Relaxed structures: amorphous SiO2/HfO2 with an oxide layer of 75% Mg and 25% Al

Each slab has the added oxide between SiO2 below and HfO2 above. Learned potentials melted, quenched and relaxed it. DFT then relaxed only its middle, for up to 12 steps.

A slab (Al2Hf24Mg6O105Si24), relaxed in r2SCAN:
161
Lattice="10.5 0 0 0 10.5 0 0 0 28" pbc="T T F"
O 7.371 4.934 5.235
O 4.651 5.591 5.207
O 2.756 3.813 5.443
O 6.246 7.569 5.421
O 1.428 1.684 5.482
O 9.384 2.866 5.477
O 9.777 0.232 5.746
Si 6.162 5.963 5.724
O 4.251 1.66 5.909
Si 3.29 5.213 6.025
O 2.093 6.323 6.038
O 6.211 10.37 6.047
Si 10.389 1.69 6.05
Si 2.782 2.344 6.131
O 6.855 2.518 6.086
Si 8.045 3.649 6.063
O 8.3 8.687 6.195
O 0.492 8.458 6.385
Si 6.706 8.83 6.367
Si 5.757 1.38 6.522
Si 9.676 9.382 6.63
Si 1.117 7.121 7.076
O 6.214 5.723 7.329
O 8.59 4.231 7.503
O 3.717 4.89 7.556
O 10.267 6.33 7.562
O 10.495 1.789 7.682
O 2.528 2.356 7.749
O 6.161 8.542 7.864
O 5.701 1.542 8.135
O 9.468 9.701 8.201
Si 9.78 4.975 8.328
O 2.06 7.514 8.347
O 0.676 4.146 8.367
Si 5.046 5.304 8.361
Si 1.121 2.605 8.523
O 5.551 4.058 9.22
O 4.823 6.664 9.237
Si 5.308 8.223 9.23
Si 5.966 2.509 9.406
O 3.844 9.101 9.375
Si 2.343 8.388 9.644
O 1.341 9.749 9.6
O 7.546 2.463 9.712
Si 10.129 9.854 9.654
Mg 2.909 0.65 9.946
O 9.29 5.251 9.882
O 1.498 2.057 9.973
O 9.574 0.747 10.191
O 4.882 1.884 10.43
O 6.194 8.573 10.515
O 9.642 8.591 10.506
Si 8.59 1.863 10.818
O 2.243 7.576 10.976
O 9.684 3.039 11.213
Si 9.758 4.681 11.361
O 0.842 4.936 11.59
O 3.424 0.503 11.846
Si 4.12 1.982 11.899
Mg 1.266 2.765 11.883
O 7.698 1.388 12.003
O 3.116 3.169 12.061
Si 9.496 8.505 12.142
Al 1.454 6.531 12.154
Si 6.378 8.605 12.16
O 7.92 8.195 12.465
O 10.493 7.371 12.639
O 9.968 9.973 12.625
O 8.992 5.013 12.745
O 6.014 10.075 12.731
O 5.132 7.749 12.802
O 5.262 2.244 13.049
Mg 4.107 9.693 13.174
O 0.984 1.563 13.499
O 2.553 6.439 13.479
Si 10.298 0.509 13.854
Hf 7.056 1.047 13.877
O 5.004 5.002 13.877
Al 4.273 6.614 13.889
O 8.943 1.262 14.248
Si 5.019 3.44 14.22
Si 9.14 5.134 14.397
O 3.479 10.409 14.804
O 7.699 5.635 14.926
O 6.453 2.938 14.962
O 10.474 5.86 15.025
Mg 2.356 1.58 15.057
O 3.782 3.015 15.128
O 0.266 10.028 15.058
Mg 1.689 6.869 15.22
O 7.062 10.009 15.165
O 9.354 3.716 15.258
O 3.861 7.67 15.307
Hf 7.124 4.329 16.369
O 1.598 2.878 16.546
Hf 3.533 9.329 16.465
Hf 0.194 4.347 16.704
O 1.986 5.524 16.739
Mg 3.474 4.124 16.759
O 5.35 5.123 16.846
O 2.02 0.323 16.909
O 8.918 0.499 16.941
O 1.537 8.213 16.88
Hf 7.302 9.645 17.034
Hf 0.151 9.801 16.994
O 5.274 10.338 17.095
O 8.798 5.104 17.286
O 9.199 8.453 17.47
O 6.796 7.77 17.67
O 7.085 2.704 17.775
O 3.773 2.715 18.083
O 3.821 7.94 18.113
Hf 1.912 1.748 18.314
O 10.372 2.992 18.315
Hf 5.305 6.54 18.326
Hf 2.072 6.793 18.341
Hf 5.225 1.387 18.41
Hf 8.784 1.78 18.429
Hf 8.678 6.725 18.39
O 0.155 6.012 18.745
O 0.188 0.375 18.832
O 7.128 0.315 18.871
O 3.55 5.506 18.898
O 3.533 0.394 18.969
O 7.035 5.609 18.976
O 1.839 1.552 20.519
O 5.334 1.55 20.513
O 8.843 1.553 20.511
O 1.84 6.8 20.515
O 5.337 6.801 20.515
O 8.841 6.804 20.512
O 1.838 4.278 20.709
O 5.335 4.279 20.704
O 8.837 4.281 20.705
O 1.84 9.527 20.707
O 5.336 9.529 20.711
O 8.84 9.533 20.707
Hf 0.091 0.149 20.999
Hf 3.587 0.148 21.004
Hf 7.088 0.147 20.998
Hf 0.087 5.398 20.998
Hf 3.586 5.399 21
Hf 7.086 5.398 20.998
Hf 1.837 2.814 22.1
Hf 5.336 2.813 22.094
Hf 8.837 2.812 22.093
Hf 1.838 8.063 22.098
Hf 5.337 8.062 22.099
Hf 8.839 8.065 22.095
O 0.088 1.524 22.47
O 3.589 1.524 22.473
O 7.088 1.523 22.464
O 0.085 3.964 22.524
O 3.587 3.966 22.526
O 7.085 3.963 22.52
O 0.088 6.775 22.467
O 3.587 6.773 22.47
O 7.089 6.774 22.467
O 0.088 9.216 22.524
O 3.586 9.215 22.531
O 7.088 9.214 22.524

A slab (Al2Hf24Mg6O105Si24), relaxed in r2SCAN:
161
Lattice="10.5 0 0 0 10.5 0 0 0 29" pbc="T T F"
O 0.847 8.879 5.487
O 0.932 1.259 5.703
O 0.265 6.257 5.814
O 2.784 7.264 5.829
Si 1.23 7.497 6.257
Si 0.783 10.255 6.338
O 1.045 3.868 6.408
O 5.348 8.243 6.439
O 8.918 4.305 6.476
O 4.71 5.647 6.567
Si 10.377 4.962 6.721
Si 4.135 7.156 6.686
Si 1.398 2.364 6.832
O 9.794 10.191 6.934
O 8.168 1.87 7.058
O 2.973 2.084 7.133
O 4.761 0.127 7.223
O 6.418 3.913 7.254
Si 7.937 3.423 7.431
O 7.31 9.97 7.439
O 2.071 10.156 7.356
Si 5.804 9.42 7.507
Si 8.584 0.428 7.681
Si 3.33 0.616 7.763
Si 5.347 4.935 7.883
O 1.03 7.616 7.887
O 0.608 2.029 8.213
O 3.703 7.353 8.245
O 10.328 5.417 8.283
O 4.253 4.157 8.792
O 5.888 6.121 8.905
O 8.192 3.64 9.004
O 5.713 8.797 9.011
Si 0.256 6.779 9.052
O 9.165 0.664 9.203
Si 4.938 7.411 9.302
O 3.46 0.611 9.37
Si 10.477 1.472 9.569
O 9.715 7.826 9.823
Si 4.017 3.621 10.315
O 1.288 6.375 10.259
O 1.057 0.649 10.415
Si 2.635 1.076 10.65
O 2.683 2.708 10.587
Si 8.575 3.485 10.577
O 9.945 2.549 10.651
O 5.243 2.671 10.766
O 4.645 7.441 10.848
O 3.826 4.922 11.221
O 9.052 4.83 11.293
Si 9.576 8.526 11.34
O 7.6 2.706 11.619
Si 1.345 6.794 11.836
O 9.309 10.078 11.762
O 2.973 0.242 11.95
Si 4.245 6.319 11.923
O 0.777 8.393 11.87
Si 6.045 2.478 12.19
O 8.633 7.698 12.32
Mg 9.966 1.494 12.513
O 2.814 6.873 12.46
O 6.03 0.944 12.719
O 0.425 5.866 12.73
Al 1.741 9.801 12.739
Si 9.683 4.81 12.839
O 5.367 6.024 13.001
O 5.44 3.438 13.288
O 10.364 3.36 13.27
Mg 8.526 9.332 13.541
O 0.627 0.356 13.63
Mg 7.174 6.846 13.634
O 6.562 8.974 13.639
O 8.569 5.268 13.876
Si 6.185 10.474 14.018
O 2.339 9.081 14.163
Hf 4.379 4.695 14.548
O 7.685 0.46 14.69
Mg 1.404 3.398 14.685
O 2.327 5.162 14.829
O 3.315 2.783 14.943
O 9.74 8.663 14.931
O 4.911 0.097 15.034
O 4.48 6.914 15.13
Hf 0.854 9.919 15.495
O 8.009 2.911 15.63
Hf 3.704 8.589 15.649
O 7.585 7.101 15.677
Al 3.839 1.367 15.824
Mg 8.979 4.696 15.763
Si 8.415 1.366 15.895
O 5.742 4.549 15.895
O 9.952 0.887 16.011
Si 9.075 7.634 16.056
O 10.091 6.37 16.206
O 2.574 0.203 16.281
O 0.389 3.888 16.339
O 1.88 8.005 16.392
Hf 1.629 5.94 16.517
Mg 5.696 6.482 16.741
O 3.535 5.774 17.218
O 7.643 1.253 17.341
O 4.669 1.952 17.332
Hf 6.537 3.27 17.287
O 4.896 8.471 17.299
O 9.142 8.547 17.391
O 8.21 4.608 17.629
Hf 0.444 3.423 18.282
O 5.72 4.993 18.409
O 1.735 1.996 18.454
O 1.567 5.012 18.555
O 6.88 7.242 18.962
Hf 3.519 1.544 19.05
Hf 3.69 5.176 19.065
Hf 5.311 8.624 19.181
O 6.919 2.949 19.268
Hf 8.55 8.49 19.261
O 6.933 9.908 19.312
Hf 8.008 1.235 19.372
Hf 7.576 5.281 19.357
O 9.536 2.932 19.612
O 4.206 10.264 19.693
O 4.074 3.27 19.752
O 9.215 6.62 19.757
O 4.284 6.907 19.786
O 9.452 10.29 19.751
O 2.932 1.487 21.401
O 8.179 1.486 21.397
O 2.927 4.979 21.403
O 8.176 4.979 21.404
O 2.93 8.478 21.404
O 8.178 8.476 21.403
O 0.204 1.482 21.598
O 5.455 1.48 21.593
O 0.202 4.981 21.606
O 5.453 4.979 21.6
O 0.204 8.478 21.601
O 5.454 8.479 21.598
Hf 4.338 3.23 21.886
Hf 9.589 3.23 21.89
Hf 4.339 6.728 21.887
Hf 9.589 6.73 21.893
Hf 4.342 10.231 21.887
Hf 9.592 10.23 21.884
Hf 1.676 1.481 22.985
Hf 6.926 1.481 22.981
Hf 1.675 4.979 22.989
Hf 6.924 4.979 22.988
Hf 1.675 8.479 22.988
Hf 6.924 8.478 22.985
O 0.527 3.228 23.417
O 2.967 3.23 23.359
O 5.777 3.229 23.411
O 8.218 3.229 23.361
O 0.526 6.732 23.421
O 2.966 6.729 23.358
O 5.776 6.731 23.413
O 8.216 6.73 23.363
O 0.529 10.231 23.411
O 2.969 10.232 23.356
O 5.779 10.232 23.411
O 8.218 10.233 23.351
